Relaxed structures: Fm-3m Al(100) on Imma Zn2SnO4(001) [spinel (100)]

5 cells of Al(100) on 1 of Zn2SnO4(001), with [031] along [100]; the film is strained by −0.9% and −4.9% in the plane and +3.4% along its normal. The learned potential PET-MAD placed the film on the substrate, for up to three pairs of terminations. DFT then relaxed up to 6 Å on each side of the interface, with the rest of the substrate held and the rest of the film rigid, and the same atoms of each slab alone.

The interface (Al30O48Sn12Zn24), relaxed in r2SCAN+rVV10:
114
Lattice="5.9844 0 0 0 6.236 0 0 0 50.4" pbc="T T F"
Zn 2.978 4.676 6.545
O 5.98 0.123 6.794
O 5.983 2.992 6.795
Zn 1.309 1.557 6.936
Zn 4.669 1.558 6.93
O 2.989 0.202 6.984
O 2.989 2.913 6.982
Zn 5.981 4.676 7.66
O 1.63 4.675 9.019
O 4.353 4.677 9.022
Sn 2.992 0.018 9.094
O 1.607 1.558 9.095
O 4.376 1.558 9.096
Sn 2.992 3.098 9.092
Zn 0.001 1.558 10.294
O 2.992 3.232 11.126
O 2.992 6.123 11.126
Zn 1.496 4.677 11.22
Zn 4.488 4.677 11.22
O 0 3.224 11.347
O 0 6.13 11.347
Zn 2.992 1.559 12.163
Sn 0 0 13.385
O 1.399 1.559 13.391
O 4.585 1.559 13.391
Sn 0 3.118 13.385
O 1.399 4.677 13.379
O 4.585 4.677 13.379
Zn 2.992 4.677 14.607
O 0 0.106 15.423
O 0 3.013 15.423
Zn 1.496 1.559 15.55
Zn 4.488 1.559 15.55
O 2.992 0.106 15.677
O 2.992 3.013 15.677
Zn 0 4.677 16.493
Sn 2.992 0 17.715
O 1.593 1.559 17.709
O 4.391 1.559 17.709
Sn 2.992 3.118 17.715
O 1.593 4.677 17.721
O 4.391 4.677 17.721
Zn 0 1.559 18.937
O 2.992 3.224 19.753
O 2.992 6.13 19.753
Zn 1.496 4.677 19.88
Zn 4.488 4.677 19.88
O 0 3.224 20.007
O 0 6.13 20.007
Zn 2.992 1.559 20.823
Sn 0 0 22.045
Sn 0 3.118 22.045
O 1.399 4.677 22.039
O 4.585 4.677 22.039
O 1.399 1.559 22.05
O 4.585 1.559 22.05
Zn 2.992 4.677 23.267
O 0 0.106 24.083
O 0 3.013 24.083
Zn 1.496 1.559 24.21
Zn 4.488 1.559 24.21
O 2.992 0.106 24.337
O 2.992 3.013 24.337
Zn 0 4.677 25.153
O 1.593 1.554 26.405
O 4.395 1.557 26.401
Sn 2.994 3.125 26.356
O 1.576 4.673 26.38
O 4.408 4.669 26.373
Sn 2.998 6.218 26.353
Zn 0.003 1.577 27.711
O 2.993 3.267 28.363
O 2.992 6.052 28.354
Zn 1.425 4.674 28.55
Zn 4.526 4.654 28.589
O 5.939 6.176 28.849
O 5.978 3.194 28.879
Zn 3.028 1.535 29.144
O 1.639 1.501 30.619
O 1.536 4.74 30.608
O 4.342 1.583 30.727
O 4.448 4.674 30.706
Sn 5.981 0.051 30.927
Sn 0.034 3.112 31.005
Al 2.958 4.675 31.652
Al 2.942 1.682 31.833
Al 1.679 3.232 33.662
Al 0.137 5.617 33.691
Al 2.842 0.039 33.798
Al 0.909 1.147 35.608
Al 5.714 3.592 35.648
Al 3.337 2.336 35.705
Al 4.543 6.067 35.782
Al 2.13 4.813 35.857
Al 2.701 0.468 37.775
Al 5.128 1.694 37.756
Al 1.511 2.952 37.776
Al 3.939 4.194 37.786
Al 0.331 5.452 37.782
Al 0.929 1.081 39.848
Al 3.322 2.329 39.848
Al 5.716 3.576 39.848
Al 2.126 4.823 39.848
Al 4.519 6.07 39.848
Al 2.722 0.456 41.914
Al 5.115 1.704 41.914
Al 1.525 2.951 41.914
Al 3.919 4.198 41.914
Al 0.328 5.445 41.914
Al 0.927 1.079 43.989
Al 3.321 2.326 43.989
Al 5.714 3.574 43.989
Al 2.124 4.821 43.989
Al 4.518 6.068 43.989

The strained slab of Fm-3m Al(100) alone (Al30), relaxed in r2SCAN+rVV10:
30
Lattice="5.9844 0 0 0 6.236 0 0 0 24" pbc="T T F"
Al 2.724 0.425 6.833
Al 5.117 1.672 6.833
Al 1.527 2.919 6.833
Al 3.921 4.167 6.833
Al 0.33 5.414 6.833
Al 0.927 1.049 8.908
Al 3.321 2.296 8.908
Al 5.715 3.543 8.908
Al 2.124 4.791 8.908
Al 4.518 6.038 8.908
Al 2.724 0.425 10.974
Al 5.117 1.673 10.974
Al 1.527 2.92 10.974
Al 3.92 4.167 10.974
Al 0.33 5.414 10.974
Al 0.93 1.049 13.026
Al 3.324 2.296 13.026
Al 5.718 3.543 13.026
Al 2.127 4.791 13.026
Al 4.521 6.038 13.026
Al 2.723 0.424 15.093
Al 5.117 1.671 15.093
Al 1.526 2.918 15.093
Al 3.92 4.165 15.093
Al 0.329 5.413 15.093
Al 0.928 1.047 17.167
Al 3.322 2.294 17.167
Al 5.716 3.541 17.167
Al 2.125 4.788 17.167
Al 4.519 6.035 17.167

The interface (Al30O48Sn12Zn24), relaxed in r2SCAN+rVV10:
114
Lattice="5.9844 0 0 0 6.236 0 0 0 50.4" pbc="T T F"
O 1.316 1.557 6.643
O 4.663 1.557 6.642
O 1.336 4.676 6.581
O 4.644 4.676 6.577
Sn 5.982 3.121 6.79
Sn 5.983 6.23 6.789
Zn 2.992 4.674 7.758
O 5.979 0.104 8.796
Zn 1.52 1.557 8.789
Zn 4.455 1.558 8.784
O 5.981 3.012 8.796
O 2.989 0.082 8.911
O 2.988 3.032 8.912
Zn -0.001 4.676 9.822
O 1.601 1.558 10.956
O 4.383 1.558 10.958
Sn 2.993 3.117 10.962
O 1.602 4.675 11.002
O 4.38 4.677 11.002
Sn 2.992 6.235 10.962
Zn 0 1.559 12.185
O 2.992 3.224 13.002
O 2.992 6.13 13.002
Zn 1.496 4.677 13.129
Zn 4.488 4.677 13.129
O 0 3.224 13.255
O 0 6.13 13.255
Zn 2.992 1.559 14.072
Sn 0 0 15.293
O 1.399 1.559 15.299
O 4.585 1.559 15.299
Sn 0 3.118 15.293
O 1.399 4.677 15.288
O 4.585 4.677 15.288
Zn 2.992 4.677 16.515
O 0 0.106 17.331
O 0 3.013 17.331
Zn 1.496 1.559 17.458
Zn 4.488 1.559 17.458
O 2.992 0.106 17.585
O 2.992 3.013 17.585
Zn 0 4.677 18.401
Sn 2.992 0 19.623
O 1.593 1.559 19.618
O 4.391 1.559 19.618
Sn 2.992 3.118 19.623
O 1.593 4.677 19.629
O 4.391 4.677 19.629
Zn 0 1.559 20.845
O 2.992 3.224 21.661
O 2.992 6.13 21.661
Zn 1.496 4.677 21.788
Zn 4.488 4.677 21.788
O 0 3.224 21.915
O 0 6.13 21.915
Zn 2.992 1.559 22.731
O 1.399 4.677 23.947
O 4.585 4.677 23.947
Sn 0 0 23.953
O 1.399 1.559 23.959
O 4.585 1.559 23.959
Sn 0 3.118 23.953
Zn 2.992 4.677 25.175
O 0.004 0.107 25.991
O 0.004 3.009 25.99
Zn 1.501 1.56 26.102
Zn 4.493 1.557 26.108
O 2.994 0.104 26.24
O 2.997 3.013 26.24
Zn 0.011 4.675 27.053
O 1.607 1.559 28.272
O 4.39 1.557 28.277
Sn 3 3.127 28.266
O 1.587 4.673 28.307
O 4.411 4.678 28.292
Sn 2.991 6.225 28.266
Zn 0.017 1.552 29.458
O 2.998 3.25 30.3
O 3.032 6.106 30.293
Zn 4.541 4.713 30.443
Zn 1.487 4.646 30.507
O 5.958 3.206 30.594
O 0.062 6.138 30.62
Zn 3.161 1.579 31.334
Al 5.665 2.865 32.345
Al 0.029 0.231 32.395
Al 4.162 4.874 33.533
Al 2.464 1.075 33.609
Al 1.534 4.324 33.572
Al 4.53 0.678 35.493
Al 3.331 3.145 35.493
Al 0.903 1.948 35.593
Al 5.739 4.425 35.66
Al 2.128 5.684 35.74
Al 2.739 1.312 37.648
Al 5.108 2.563 37.621
Al 0.323 0.069 37.65
Al 1.556 3.784 37.667
Al 3.927 5.042 37.655
Al 4.53 0.679 39.718
Al 0.94 1.927 39.718
Al 3.334 3.174 39.718
Al 5.727 4.421 39.718
Al 2.137 5.668 39.718
Al 0.339 0.054 41.784
Al 2.733 1.302 41.784
Al 5.127 2.549 41.784
Al 1.536 3.796 41.784
Al 3.93 5.043 41.784
Al 4.529 0.677 43.858
Al 0.938 1.924 43.858
Al 3.332 3.171 43.858
Al 5.726 4.419 43.858
Al 2.135 5.666 43.858
